Relaxed point defects in CdZn3Se4 (P-43m)

Each is one defect in a periodic cell, named by the atoms that it adds and removes. Nearby atoms may have rearranged, and its site needn't be the most stable one. Unless it was free, the lattice is the bulk crystal's, which may come from another functional.

One interstitial B atom (BCd6Se24Zn18, atomic moments summing to 0.6 μB), loosely relaxed in r2SCAN:
49
Lattice="-5.783 -5.783 5.783 -5.783 5.783 5.783 -5.783 0 -11.566" pbc="T T T"
Se -7.437 1.417 -7.18
B -9.041 -3.284 -6.827
Cd -10.711 -4.98 -6.231
Cd -11.33 -0.21 -5.925
Cd -5.882 -0.119 -5.742
Zn -8.744 2.878 -5.71
Zn -8.851 -3.089 -4.81
Se -12.928 -1.637 -4.373
Se -10.067 1.411 -4.264
Se -4.322 1.414 -4.243
Se -7.275 -1.504 -3.945
Se -10.289 -4.578 -3.627
Zn -11.565 2.981 -3.087
Zn -2.864 -0.075 -2.87
Zn -5.798 2.852 -2.892
Zn -8.746 0.027 -2.711
Zn -11.72 -2.897 -2.632
Se -13.169 1.57 -1.806
Se -15.761 -1.503 -1.538
Se -7.326 -4.323 -1.364
Se -4.165 -1.572 -1.42
Se -10.214 -1.435 -1.365
Se -7.296 1.524 -1.435
Se -10.137 4.056 -1.352
Zn -8.806 -2.916 0.038
Cd -5.718 -0.012 -0.009
Cd -11.793 0.17 0.038
Zn -8.693 2.782 0.146
Se -7.353 -1.494 1.418
Se -4.204 1.502 1.498
Se -13.132 -1.511 1.573
Se -10.128 1.455 1.625
Se -7.271 4.189 1.567
Zn -5.873 -2.982 2.642
Zn -2.665 -0.06 2.638
Zn -8.67 -0.058 2.924
Zn -5.727 2.843 2.938
Zn -11.524 2.836 3.113
Zn -14.436 -0.228 3.218
Se -4.131 -1.656 3.874
Se -7.225 -4.309 4.202
Se -10.032 -1.593 4.264
Se -7.181 1.378 4.284
Zn -8.607 -2.975 5.724
Cd -11.55 -0.123 5.793
Zn -8.457 2.872 5.835
Se -6.997 4.428 6.991
Se -9.992 1.441 7.17
Zn -8.63 -0.172 8.452

One interstitial B atom (BCd6Se24Zn18, charge +2, atomic moments summing to 0.6 μB), relaxed in r2SCAN:
49
Lattice="-5.783 -5.783 5.783 -5.783 5.783 5.783 -5.783 0 -11.566" pbc="T T T"
Se -7.271 -1.474 -10.03
Se -7.363 1.462 -7.257
Zn -8.663 -2.904 -5.982
Cd -5.741 0.036 -5.823
Zn -8.721 2.904 -5.809
Se -10.086 1.542 -4.305
Se -4.303 1.459 -4.2
Se -9.927 -4.153 -4.146
Se -7.417 -1.642 -4.15
Zn -11.771 -2.91 -2.887
B -8.67 -2.897 -2.898
Zn -8.676 0.189 -2.894
Zn -11.581 2.887 -2.915
Zn -5.786 2.892 -2.868
Zn -2.855 -0.008 -2.833
Se -7.424 -4.151 -1.637
Se -9.932 -1.648 -1.641
Se -13.054 1.455 -1.578
Se -4.232 -1.505 -1.471
Se -7.272 1.54 -1.477
Se -10.084 4.201 -1.472
Cd -11.588 0.023 0.016
Cd -5.782 -0.016 0.012
Zn -8.633 2.899 0.032
Zn -8.692 -2.905 0.198
Se -13.051 -1.567 1.467
Se -9.992 1.458 1.477
Se -4.293 1.534 1.504
Se -7.301 4.307 1.518
Se -7.279 -1.503 1.551
Zn -2.935 0.005 2.848
Zn -5.785 -2.91 2.893
Zn -14.461 -0.195 2.893
Zn -8.631 0.003 2.935
Zn -11.364 2.88 2.884
Zn -5.787 2.906 2.895
Se -10.081 -1.48 4.247
Se -4.289 -1.501 4.23
Se -7.29 -4.24 4.298
Se -7.281 1.536 4.285
Cd -5.812 5.769 5.749
Zn -8.726 -2.883 5.762
Cd -11.537 -0.018 5.813
Cd -5.786 -0.014 5.766
Zn -8.629 2.901 5.809
Se -7.334 -1.506 7.251
Se -10.064 1.537 7.273
Zn -8.711 -0.012 8.617
Se -10.053 -1.475 10.049

One interstitial O atom (Cd6OSe24Zn18, charge -2), loosely relaxed in r2SCAN:
49
Lattice="-5.783 -5.783 5.783 -5.783 5.783 5.783 -5.783 0 -11.566" pbc="T T T"
Se -7.351 1.499 -7.299
Se -9.976 -1.589 -7.23
Cd -5.727 0.001 -5.86
Cd -11.508 -0.081 -5.795
Zn -8.699 2.831 -5.761
Zn -8.36 -3.19 -5.454
Se -10.114 1.515 -4.261
Se -10.284 -4.208 -4.237
Se -7.323 -1.274 -4.242
Zn -5.807 2.829 -2.869
Zn -11.551 2.973 -2.896
Zn -11.654 -2.815 -2.821
Zn -2.942 -0.048 -2.847
Zn -8.744 0.06 -2.815
Se -13.072 1.527 -1.679
Se -4.336 -1.594 -1.579
Se -9.972 4.345 -1.6
Se -15.833 -1.493 -1.499
Se -10.137 -1.444 -1.43
Se -7.292 1.511 -1.44
Se -7.351 -4.206 -1.288
Cd -5.752 -0.076 -0.031
Cd -0.049 0.018 -0.028
Zn -8.676 2.973 -0.024
Zn -8.749 -2.812 0.094
Cd -11.687 0.137 0.138
Se -10.067 -4.286 1.548
Se -13.08 -1.682 1.513
Se -1.552 -1.478 1.485
O -13.003 1.42 1.451
Se -9.877 1.539 1.52
Se -4.305 1.506 1.507
Se -7.281 -1.482 1.576
Se -7.276 4.288 1.557
Zn -14.183 0.314 2.609
Zn -11.884 2.603 2.595
Zn -8.618 0.046 2.937
Zn -2.958 -0.039 2.913
Zn -5.789 2.892 2.92
Zn -5.758 -2.838 2.953
Se -7.335 -4.256 4.246
Se -10.075 -1.49 4.264
Se -7.252 1.522 4.354
Zn -8.707 -2.896 5.772
Cd -11.574 0.005 5.813
Zn -8.721 2.935 5.763
Se -7.357 -1.493 7.269
Se -10.091 1.551 7.294
Zn -8.705 0.036 8.625

One interstitial O atom (Cd6OSe24Zn18, charge +2, atomic moments summing to 1.4 μB), loosely relaxed in r2SCAN:
49
Lattice="-5.783 -5.783 5.783 -5.783 5.783 5.783 -5.783 0 -11.566" pbc="T T T"
Se -7.362 1.502 -7.34
Se -9.981 -1.615 -7.193
Cd -5.504 0.24 -6.081
Zn -8.69 2.888 -5.782
Zn -8.628 -3.12 -5.749
O -7.2 -2.474 -4.376
Se -10.15 1.553 -4.306
Se -10.068 -4.363 -4.237
Se -7.07 -0.743 -4.03
Zn -11.589 -2.923 -2.955
Zn -2.9 -0.1 -2.875
Zn -11.698 2.889 -2.924
Zn -5.782 2.893 -2.876
Zn -8.972 0.244 -2.679
Se -10.02 -1.599 -1.55
Se -4.356 -1.636 -1.614
Se -13.073 1.406 -1.555
Se -7.325 -4.373 -1.501
Se -7.283 1.517 -1.458
Se -10.066 4.157 -1.54
Zn -8.579 -2.897 0.004
Cd -11.567 -0.083 -0.036
Cd -5.768 -0.108 -0.025
Zn -8.682 2.885 0.064
Se -13.065 -1.57 1.497
Se -1.578 -1.538 1.458
Se -9.987 1.363 1.465
Se -4.299 1.421 1.513
Se -7.284 4.223 1.533
Se -9.987 -4.247 1.554
Se -7.242 -1.578 1.567
Zn -11.577 2.568 2.813
Zn -14.454 -0.103 2.885
Zn -8.634 -0.093 2.936
Zn -2.945 -0.102 2.895
Zn -5.786 2.808 2.896
Zn -5.737 -2.98 2.955
Se -7.32 -4.339 4.269
Se -10.049 -1.566 4.294
Se -7.288 1.45 4.28
Se -4.288 4.215 4.258
Zn -8.722 2.818 5.733
Zn -8.696 -2.988 5.787
Cd -11.546 -0.056 5.808
Cd -5.789 -0.084 5.772
Cd -5.798 5.724 5.759
Se -7.321 -1.58 7.27
Se -10.05 1.469 7.3
Zn -8.71 -0.083 8.637

One interstitial O atom (Cd6OSe24Zn18, charge +1, atomic moments summing to 0.7 μB), loosely relaxed in r2SCAN:
49
Lattice="-5.783 -5.783 5.783 -5.783 5.783 5.783 -5.783 0 -11.566" pbc="T T T"
Se -10.043 -1.48 -7.277
Se -7.344 1.521 -7.346
Zn -8.767 2.843 -5.863
Zn -8.687 -2.89 -5.756
Cd -5.877 0.034 -5.795
Se -10.144 -4.241 -4.302
Se -10.109 1.51 -4.283
Se -7.318 -1.499 -4.227
Zn -5.557 -2.625 -2.958
Zn -11.627 -2.862 -2.907
Zn -8.719 0.03 -2.895
Zn -2.831 0.133 -2.932
Zn -11.634 2.856 -2.904
Zn -5.87 2.911 -2.911
Se -10.102 -1.482 -1.51
Se -4.143 -1.338 -1.495
Se -13.13 1.515 -1.499
Se -7.341 1.534 -1.522
Se -10.167 4.238 -1.484
Se -6.977 -3.846 -1.234
Cd -0.069 0.02 -0.052
Cd -5.789 0.072 -0.026
Zn -8.709 2.896 -0.026
Zn -8.838 -2.735 0.145
Cd -11.649 0.024 0.054
Se -13.161 -1.601 1.42
Se -10.12 -4.251 1.508
Se -1.522 -1.49 1.509
Se -7.285 -1.437 1.515
Se -10.074 1.545 1.508
Se -4.295 1.558 1.503
Se -7.346 4.315 1.472
Zn -14.734 -0.227 2.723
Zn -5.765 -2.813 2.898
Zn -2.93 0.006 2.858
Zn -8.691 0.059 2.894
Zn -5.829 2.922 2.855
O -13.318 0.992 3.188
Se -7.291 -4.161 4.246
Se -10.085 -1.493 4.205
Se -4.334 4.295 4.233
Se -7.311 1.546 4.251
Zn -8.71 -2.851 5.776
Cd -5.819 0.012 5.755
Zn -8.643 2.938 5.757
Cd -11.429 -0.099 5.898
Se -7.338 -1.469 7.276
Se -10.04 1.591 7.288
Zn -8.698 0.005 8.683

One interstitial O atom (Cd12OSe48Zn36, charge -1, atomic moments summing to 0.8 μB), relaxed in r2SCAN:
97
Lattice="5.783 11.566 5.783 5.783 5.783 -11.566 -5.783 11.566 -5.783" pbc="T T T"
Se 1.327 18.906 -15.788
Zn 0.058 14.483 -14.424
Se 1.609 15.899 -13.174
Se 4.291 13.028 -13.054
Se 4.278 24.681 -13.033
Se 4.242 18.905 -12.885
Cd 0.007 11.578 -11.561
Zn 2.891 14.492 -11.635
Cd 0.063 17.342 -11.643
Zn 2.899 8.693 -11.547
Zn -2.878 14.471 -11.548
Cd 5.813 17.35 -11.517
Zn 2.84 20.295 -11.473
Se 1.54 13.107 -10.09
Se 4.261 15.833 -10.054
Se -1.484 15.879 -10.091
Se 7.27 24.602 -10.064
Se 4.23 10.106 -10.029
Se 7.268 13.107 -10.049
Se 1.483 18.854 -10.016
Se 4.274 21.659 -10.015
Zn 0.024 14.483 -8.741
Zn 5.775 14.479 -8.677
Zn 2.893 17.34 -8.678
Zn 8.677 17.363 -8.65
Zn 5.781 20.249 -8.67
Zn 2.901 5.801 -8.646
Zn -0.003 8.704 -8.627
Zn 5.706 8.747 -8.61
Zn 2.851 11.602 -8.65
Zn 8.625 11.65 -8.607
Zn 2.902 23.157 -8.641
Se -1.495 13.072 -7.465
Se 4.288 13.092 -7.301
Se 1.514 15.837 -7.286
Se 7.295 15.848 -7.275
Se 4.275 18.855 -7.301
Se 10.055 18.889 -7.291
Se 1.508 21.623 -7.288
Se 7.295 21.62 -7.288
Se 4.283 24.672 -7.281
Se 4.228 7.33 -7.245
Se 1.444 10.133 -7.215
Se 7.27 10.089 -7.25
Cd -0.01 5.791 -5.762
Zn 2.951 14.486 -5.788
Cd 11.54 17.338 -5.793
Cd 0.026 17.392 -5.787
Cd 5.811 17.393 -5.762
Zn 2.895 20.231 -5.798
Zn 2.839 8.7 -5.741
Cd 5.766 11.597 -5.743
Cd -0.11 11.688 -5.663
Zn 8.684 14.484 -5.746
Zn -2.613 14.194 -5.503
O -1.404 12.985 -4.367
Se -1.495 9.891 -4.277
Se 4.278 10.042 -4.251
Se 1.689 13.069 -4.268
Se 4.31 15.864 -4.265
Se 1.545 18.869 -4.251
Se 4.285 21.593 -4.296
Se 1.536 7.254 -4.239
Se 7.299 13.096 -4.241
Se 10.055 15.844 -4.231
Se -1.539 16.029 -4.225
Se 7.306 18.9 -4.229
Zn -0.264 14.193 -3.155
Zn -2.619 11.845 -3.148
Zn 0.05 2.934 -2.853
Zn 0.025 8.607 -2.87
Zn 5.764 8.661 -2.868
Zn 5.788 14.472 -2.866
Zn 2.857 17.285 -2.852
Zn 0.009 20.236 -2.888
Zn 2.89 23.101 -2.943
Zn 2.88 5.715 -2.842
Zn 2.942 11.544 -2.845
Se 1.451 15.737 -1.593
Se 4.248 7.299 -1.502
Se 1.507 10.051 -1.5
Se 4.296 13.087 -1.482
Se 7.298 15.849 -1.491
Se 4.264 18.83 -1.533
Se 1.521 21.62 -1.507
Se 1.612 4.169 -1.434
Cd 0.028 17.285 -0.058
Cd 0.064 5.717 -0.014
Zn 2.89 8.678 0.014
Cd 5.783 11.563 0.023
Zn 2.867 14.496 -0.034
Zn 2.881 20.177 -0.014
Se 4.266 10.058 1.535
Se 1.539 13.102 1.535
Se 7.291 13.085 1.505
Se 4.274 15.821 1.52
Zn 2.899 17.343 2.882

One interstitial Fe atom (Cd6FeSe24Zn18, charge +2, atomic moments summing to 3.7 μB), relaxed in r2SCAN:
49
Lattice="-5.783 -5.783 5.783 -5.783 5.783 5.783 -5.783 0 -11.566" pbc="T T T"
Se -7.296 1.493 -7.293
Zn -8.693 -2.736 -5.774
Zn -8.688 2.774 -5.773
Cd -5.789 0.013 -5.748
Se -10.055 -4.272 -4.289
Se -7.288 -1.497 -4.248
Se -10.078 1.492 -4.248
Zn -11.49 2.99 -2.963
Zn -5.785 -2.887 -2.874
Zn -8.655 0.011 -2.887
Zn -2.918 0.01 -2.868
Zn -11.672 -2.794 -2.803
Zn -5.688 2.814 -2.794
Se -7.292 -4.251 -1.494
Se -15.825 -1.487 -1.475
Se -10.022 -1.539 -1.539
Se -4.297 -1.488 -1.507
Se -13.114 1.51 -1.473
Se -7.31 1.541 -1.515
Se -10.071 4.275 -1.475
Zn -8.656 -2.891 0.027
Fe -14.472 0.016 0.01
Cd -11.405 0.002 0.007
Cd -5.797 0.022 0.008
Cd -0.191 0 0.014
Zn -8.668 2.897 0.019
Se -10.054 -4.258 1.51
Se -13.122 -1.481 1.495
Se -7.302 -1.494 1.514
Se -10.035 1.543 1.546
Se -4.284 1.544 1.53
Se -7.321 4.303 1.523
Se -1.576 -1.537 1.561
Zn -5.916 2.806 2.806
Zn -5.811 -2.882 2.885
Zn -8.667 -0.002 2.893
Zn -2.939 0.021 2.91
Zn -14.475 0.026 3.02
Se -7.338 -4.231 4.264
Se -10.065 -1.478 4.276
Se -4.309 -1.493 4.263
Se -7.328 1.526 4.297
Zn -8.713 -2.873 5.78
Cd -11.581 0.007 5.794
Cd -5.804 0.015 5.768
Zn -8.726 2.907 5.766
Se -7.306 -1.505 7.276
Se -10.082 1.536 7.294
Zn -8.691 0.017 8.565

One interstitial Fe atom (Cd6FeSe24Zn18, charge +4, atomic moments summing to 3.8 μB), relaxed in r2SCAN:
49
Lattice="-5.783 -5.783 5.783 -5.783 5.783 5.783 -5.783 0 -11.566" pbc="T T T"
Se -7.306 1.48 -7.289
Zn -8.685 -2.739 -5.776
Zn -8.691 2.739 -5.771
Cd -5.8 0.006 -5.739
Se -10.03 -4.329 -4.321
Se -10.073 1.476 -4.25
Se -7.29 -1.513 -4.242
Zn -11.427 3.041 -3.02
Zn -8.649 -0.001 -2.893
Zn -2.932 0.03 -2.862
Zn -11.729 -2.749 -2.745
Zn -5.601 2.745 -2.701
Se -10.01 -1.557 -1.559
Se -7.285 -4.242 -1.495
Se -4.295 -1.485 -1.503
Se -7.325 1.547 -1.524
Se -10.077 4.283 -1.473
Se -15.794 -1.433 -1.43
Se -13.127 1.454 -1.44
Zn -8.657 -2.883 0.019
Fe -14.469 0.017 0.008
Cd -11.338 -0.009 0.005
Cd -5.793 0.042 0.008
Cd -0.258 -0.008 0.015
Zn -8.678 2.916 0.005
Se -13.145 -1.437 1.449
Se -10.054 -4.256 1.498
Se -7.312 -1.488 1.508
Se -10.022 1.554 1.543
Se -4.278 1.552 1.549
Se -7.348 4.326 1.511
Se -1.589 -1.553 1.585
Zn -6.018 2.741 2.71
Zn -5.832 -2.873 2.87
Zn -8.66 0.016 2.889
Zn -2.954 0.008 2.925
Zn -11.546 2.895 2.913
Zn -14.456 0.015 3.063
Se -7.349 -4.216 4.263
Se -10.042 -1.464 4.289
Se -4.307 -1.517 4.264
Se -7.328 1.524 4.308
Zn -8.706 -2.86 5.798
Cd -11.575 0.021 5.795
Cd -5.793 0.006 5.755
Zn -8.722 2.917 5.768
Se -7.299 -1.498 7.276
Se -10.088 1.551 7.291
Zn -8.701 0.024 8.518

One interstitial Fe atom (Cd6FeSe24Zn18, atomic moments summing to 2 μB), loosely relaxed in r2SCAN:
49
Lattice="-5.783 -5.783 5.783 -5.783 5.783 5.783 -5.783 0 -11.566" pbc="T T T"
Se -7.302 1.489 -7.292
Zn -8.766 -2.811 -5.925
Cd -11.571 -0.014 -5.771
Cd -5.775 -0.043 -5.76
Zn -8.679 2.887 -5.816
Se -10.097 -4.113 -4.303
Se -7.449 -1.481 -4.297
Se -10.114 1.582 -4.302
Zn -11.699 -2.847 -2.931
Zn -2.901 0.033 -2.891
Zn -14.458 0.066 -2.875
Zn -8.739 0.105 -2.93
Zn -11.606 2.934 -2.898
Zn -5.827 2.884 -2.924
Fe -8.252 -3.353 -2.685
Se -10.097 -1.496 -1.579
Se -4.289 -1.5 -1.555
Se -13.077 1.547 -1.496
Se -7.312 1.522 -1.523
Se -10.06 4.28 -1.535
Zn -8.695 -2.924 -0.047
Cd -17.289 -0.012 0.025
Cd -11.573 0.015 0.027
Cd -5.804 -0.024 -0.026
Zn -8.679 2.905 -0.028
Se -10.084 -4.264 1.51
Se -13.102 -1.521 1.486
Se -7.365 -1.486 1.472
Se -1.532 -1.464 1.5
Se -10.042 1.533 1.494
Se -4.311 1.545 1.466
Se -7.327 4.235 1.559
Zn -5.863 -2.86 2.83
Zn -2.922 0.064 2.838
Zn -8.661 0.049 2.877
Zn -11.592 2.796 2.935
Zn -5.802 2.871 2.918
Zn -14.362 0.011 2.954
Se -10.013 -1.558 4.192
Se -4.345 -1.443 4.156
Se -7.255 -4.29 4.267
Se -7.306 1.518 4.3
Se -12.849 1.324 4.67
Zn -8.668 -2.924 5.729
Zn -8.682 2.946 5.749
Cd -11.263 -0.296 6.043
Se -7.389 -1.469 7.26
Se -10.024 1.582 7.32
Se -10.041 -1.501 10.029

One interstitial Fe atom (Cd6FeSe24Zn18, charge -2, atomic moments summing to 2 μB), relaxed in r2SCAN:
49
Lattice="-5.783 -5.783 5.783 -5.783 5.783 5.783 -5.783 0 -11.566" pbc="T T T"
Se -7.272 1.406 -7.396
Zn -8.656 2.688 -5.879
Zn -8.509 -3.038 -5.843
Cd -11.487 -0.142 -5.788
Cd -5.74 -0.068 -5.818
Se -7.475 -1.32 -4.299
Se -10.099 1.491 -4.318
Se -10.247 -3.995 -4.249
Fe -7.941 -3.639 -3.414
Zn -11.544 2.918 -2.988
Zn -2.801 -0.077 -2.904
Zn -5.727 2.693 -2.932
Zn -11.631 -2.698 -2.763
Zn -8.851 -0.001 -2.789
Se -13 1.46 -1.735
Se -4.238 -1.597 -1.604
Se -9.981 4.268 -1.615
Se -15.785 -1.536 -1.528
Se -7.255 1.439 -1.523
Se -10.275 -1.303 -1.303
Se -7.416 -4.163 -1.19
Cd -5.762 -0.12 -0.06
Zn -8.562 2.914 -0.094
Cd -17.215 0.038 0.029
Zn -8.862 -2.729 0.075
Cd -12.269 0.674 0.773
Se -12.951 -1.905 1.357
Se -9.719 1.43 1.403
Se -4.278 1.469 1.445
Se -9.986 -4.398 1.523
Se -7.188 4.253 1.477
Se -7.239 -1.545 1.551
Zn -14.214 -0.172 2.672
Zn -11.435 2.685 2.699
Zn -2.895 -0.05 2.808
Zn -5.745 -2.936 2.868
Zn -8.519 -0.002 2.905
Zn -5.738 2.859 2.879
Se -4.206 -1.584 4.205
Se -10.032 -1.548 4.175
Se -7.249 -4.318 4.255
Se -7.185 1.484 4.319
Zn -8.685 -2.932 5.71
Cd -11.516 -0.019 5.685
Zn -8.627 2.884 5.727
Se -7.379 -1.524 7.228
Se -10.041 1.513 7.216
Se -7.266 4.294 7.198
Zn -8.685 0.007 8.587

One interstitial Fe atom (Cd6FeSe24Zn18, charge -4, atomic moments summing to 2 μB), loosely relaxed in r2SCAN:
49
Lattice="-5.783 -5.783 5.783 -5.783 5.783 5.783 -5.783 0 -11.566" pbc="T T T"
Se -7.197 1.337 -7.389
Se -10.415 3.407 -6.769
Cd -5.617 -0.147 -5.902
Zn -8.736 -2.527 -5.722
Zn -8.72 2.008 -5.656
Se -7.518 3.531 -4.178
Se -10.336 -3.414 -4.15
Se -7.199 -1.327 -4.142
Se -10.277 1.16 -3.988
Zn -5.672 2.622 -3.013
Zn -11.349 3.246 -3.029
Zn -2.678 -0.08 -2.889
Zn -8.763 -0.159 -2.601
Zn -14.319 0.275 -2.213
Zn -12.72 -1.849 -1.873
Se -9.717 4.454 -1.678
Se -4.14 -1.537 -1.526
Se -12.938 2.265 -1.523
Se -7.248 1.433 -1.434
Se -10.141 -1.463 -1.138
Fe -14.358 -1.007 -0.173
Cd -16.581 0.424 -0.207
Zn -8.606 -2.976 -0.093
Zn -8.678 2.931 -0.097
Cd -5.744 -0.134 -0.01
Cd -12.077 0.222 0.072
Se -4.211 1.442 1.372
Se -10.115 1.538 1.398
Se -9.852 -4.454 1.472
Se -7.304 -1.567 1.503
Se -7.141 4.211 1.458
Zn -14.422 0.625 1.698
Zn -2.764 -0.064 2.705
Zn -8.8 -0.042 2.763
Zn -5.74 2.683 2.822
Zn -5.729 -2.863 2.854
Zn -11.504 2.923 2.896
Se -10.133 -1.59 4.137
Se -13.031 1.485 4.127
Se -4.336 -1.305 4.152
Se -7.429 1.387 4.185
Se -7.141 -4.31 4.264
Zn -8.635 -2.898 5.657
Cd -11.469 0.09 5.732
Cd -5.997 -0.135 5.837
Zn -8.537 2.892 5.84
Se -7.082 4.486 7.005
Se -7.698 -1.415 7.273
Se -9.957 1.533 7.364

One interstitial Fe atom (Cd6FeSe24Zn18, charge -3, atomic moments summing to 1.2 μB), relaxed in r2SCAN:
49
Lattice="-5.783 -5.783 5.783 -5.783 5.783 5.783 -5.783 0 -11.566" pbc="T T T"
Se -9.881 -1.605 -7.35
Se -7.264 1.41 -7.395
Zn -8.284 -3.138 -5.879
Zn -8.628 2.719 -5.886
Cd -11.418 -0.217 -5.755
Cd -5.858 -0.096 -5.721
Se -10.314 -3.802 -4.396
Se -10.056 1.49 -4.33
Se -7.462 -1.313 -4.072
Fe -8.083 -3.791 -3.574
Zn -11.538 2.896 -3.02
Zn -2.8 -0.049 -2.904
Zn -5.695 2.694 -2.935
Zn -11.599 -2.691 -2.726
Zn -8.837 0.072 -2.68
Se -12.966 1.346 -1.898
Se -4.229 -1.591 -1.653
Se -15.791 -1.516 -1.524
Se -10.073 4.198 -1.486
Se -7.221 1.499 -1.445
Se -7.295 -3.937 -1.315
Se -10.301 -1.264 -1.24
Cd -5.747 -0.161 -0.076
Zn -8.819 -2.697 0.048
Zn -8.577 2.893 0.011
Cd -17.199 0.071 0.071
Cd -12.294 0.602 0.725
Se -12.986 -1.911 1.43
Se -4.275 1.461 1.434
Se -9.965 -4.385 1.477
Se -9.726 1.396 1.479
Se -7.168 4.271 1.499
Se -7.216 -1.534 1.589
Zn -11.554 2.677 2.583
Zn -14.401 -0.194 2.759
Zn -2.882 -0.049 2.789
Zn -5.686 -2.918 2.887
Zn -5.717 2.853 2.893
Zn -8.489 -0.002 2.962
Se -7.231 -4.306 4.239
Se -10.04 -1.535 4.2
Se -7.128 1.465 4.362
Cd -11.646 0.026 5.587
Zn -8.678 -2.943 5.694
Zn -8.644 2.884 5.687
Se -10.093 1.511 7.149
Se -7.39 -1.551 7.215
Se -7.266 4.28 7.173
Zn -8.752 -0.012 8.486

One interstitial Fe atom (Cd6FeSe24Zn18, charge -1, atomic moments summing to 1.3 μB), relaxed in r2SCAN:
49
Lattice="-5.783 -5.783 5.783 -5.783 5.783 5.783 -5.783 0 -11.566" pbc="T T T"
Se -7.226 1.419 -7.385
Se -10.008 4.222 -7.326
Zn -8.738 -2.808 -6.048
Zn -8.641 2.732 -5.892
Cd -11.539 -0.062 -5.794
Cd -5.77 -0.1 -5.771
Se -10.103 -4.02 -4.373
Se -7.519 -1.467 -4.355
Se -10.068 1.482 -4.315
Fe -7.925 -3.667 -3.27
Zn -2.806 -0.046 -2.915
Zn -5.731 2.739 -2.932
Zn -11.539 2.857 -2.937
Zn -11.544 -2.761 -2.833
Zn -8.845 -0.067 -2.819
Se -4.223 -1.545 -1.57
Se -7.264 1.417 -1.568
Se -13.068 1.507 -1.594
Se -10.022 4.229 -1.561
Se -10.267 -1.351 -1.328
Se -7.3 -4.258 -1.168
Zn -8.568 2.866 -0.103
Zn -8.835 -2.78 0.007
Cd -5.762 -0.074 -0.043
Cd -17.214 -0.007 0.016
Cd -12.245 0.654 0.792
Se -13.017 -1.804 1.418
Se -9.8 1.463 1.435
Se -4.253 1.51 1.414
Se -10.012 -4.379 1.504
Se -7.275 -1.543 1.487
Se -7.222 4.23 1.476
Zn -5.783 -2.946 2.795
Zn -14.297 -0.179 2.826
Zn -2.852 0.014 2.763
Zn -11.415 2.743 2.825
Zn -8.555 -0.022 2.877
Zn -5.744 2.848 2.86
Se -4.335 -1.437 4.065
Se -7.211 -4.325 4.245
Se -9.995 -1.573 4.173
Se -7.231 1.499 4.275
Zn -8.622 -2.927 5.703
Zn -8.617 2.9 5.733
Cd -11.406 -0.113 5.783
Se -7.322 -1.528 7.247
Se -7.234 4.268 7.235
Se -9.983 1.505 7.252
Zn -8.646 -0.027 8.644

One interstitial Fe atom (Cd6FeSe24Zn18, charge +1, atomic moments summing to 2.8 μB), relaxed in r2SCAN:
49
Lattice="-5.783 -5.783 5.783 -5.783 5.783 5.783 -5.783 0 -11.566" pbc="T T T"
Se -10.059 -1.511 -7.284
Se -7.351 1.526 -7.269
Cd -5.652 0.102 -5.92
Zn -8.679 -2.891 -5.813
Zn -8.703 2.912 -5.75
Se -10.222 -4.322 -4.323
Se -7.249 -1.341 -4.324
Se -10.096 1.547 -4.264
Fe -8.377 -3.177 -3.179
Zn -11.703 -2.896 -2.917
Zn -2.912 0.008 -2.867
Zn -8.667 0.124 -2.896
Zn -11.603 2.912 -2.892
Zn -5.819 2.915 -2.859
Se -9.978 -1.599 -1.594
Se -4.279 -1.523 -1.507
Se -13.061 1.505 -1.49
Se -7.302 1.548 -1.468
Se -10.03 4.249 -1.54
Se -7.251 -4.326 -1.337
Cd -11.515 -0.037 -0.045
Cd -5.781 -0.009 -0.007
Zn -8.688 2.906 0.033
Zn -8.654 -2.89 0.133
Se -13.059 -1.492 1.492
Se -1.555 -1.507 1.535
Se -10.077 1.504 1.501
Se -4.289 1.512 1.51
Se -7.324 4.27 1.55
Se -10.085 -4.254 1.562
Se -7.288 -1.469 1.554
Zn -5.806 -2.88 2.922
Zn -14.448 -0.027 2.881
Zn -8.679 0.041 2.906
Zn -2.925 0.015 2.898
Zn -11.542 2.887 2.894
Zn -5.796 2.872 2.894
Se -10.029 -1.524 4.249
Se -7.32 -4.258 4.279
Se -7.303 1.523 4.29
Cd -5.887 5.641 5.657
Zn -8.687 -2.898 5.799
Cd -5.786 -0.001 5.782
Zn -8.688 2.885 5.793
Cd -11.439 -0.136 5.897
Se -7.34 -1.469 7.288
Se -10.072 1.546 7.323
Zn -8.691 0.044 8.683
Se -10.032 -1.531 10.022

One interstitial Fe atom (Cd6FeSe24Zn18, charge +3, atomic moments summing to 4.4 μB), relaxed in r2SCAN:
49
Lattice="-5.783 -5.783 5.783 -5.783 5.783 5.783 -5.783 0 -11.566" pbc="T T T"
Se -7.308 -1.513 -10.022
Se -7.362 1.483 -7.279
Zn -8.679 -2.892 -5.975
Cd -5.663 0.126 -5.914
Zn -8.722 2.903 -5.802
Se -10.06 -4.278 -4.27
Se -7.29 -1.518 -4.272
Se -10.079 1.52 -4.305
Zn -11.773 -2.894 -2.895
Fe -8.676 -2.892 -2.893
Zn -2.861 -0.003 -2.866
Zn -8.676 0.179 -2.891
Zn -11.565 2.888 -2.929
Zn -5.788 2.889 -2.856
Se -13.061 1.487 -1.566
Se -7.296 -4.278 -1.51
Se -10.061 -1.52 -1.511
Se -4.241 -1.492 -1.485
Se -7.273 1.519 -1.477
Se -10.071 4.211 -1.489
Cd -5.754 0.004 0.02
Zn -8.631 2.901 0.018
Cd -11.685 0.127 0.126
Zn -8.672 -2.889 0.194
Se -13.063 -1.569 1.487
Se -7.267 -1.489 1.531
Se -9.991 1.485 1.499
Se -4.276 1.535 1.51
Se -7.308 4.278 1.528
Se -10.076 -4.296 1.565
Zn -5.786 -2.9 2.892
Zn -14.458 -0.188 2.891
Zn -8.627 0 2.932
Zn -2.94 -0.001 2.851
Zn -11.365 2.888 2.897
Zn -5.785 2.878 2.891
Se -10.044 -1.514 4.236
Se -7.306 -4.232 4.265
Se -4.3 -1.492 4.252
Se -7.292 1.534 4.274
Cd -5.944 5.641 5.634
Zn -8.697 -2.9 5.779
Cd -5.811 0.004 5.761
Zn -8.655 2.882 5.785
Cd -11.408 -0.142 5.928
Se -7.328 -1.49 7.267
Se -10.05 1.553 7.299
Zn -8.711 -0.001 8.644
Se -10.044 -1.505 10.035
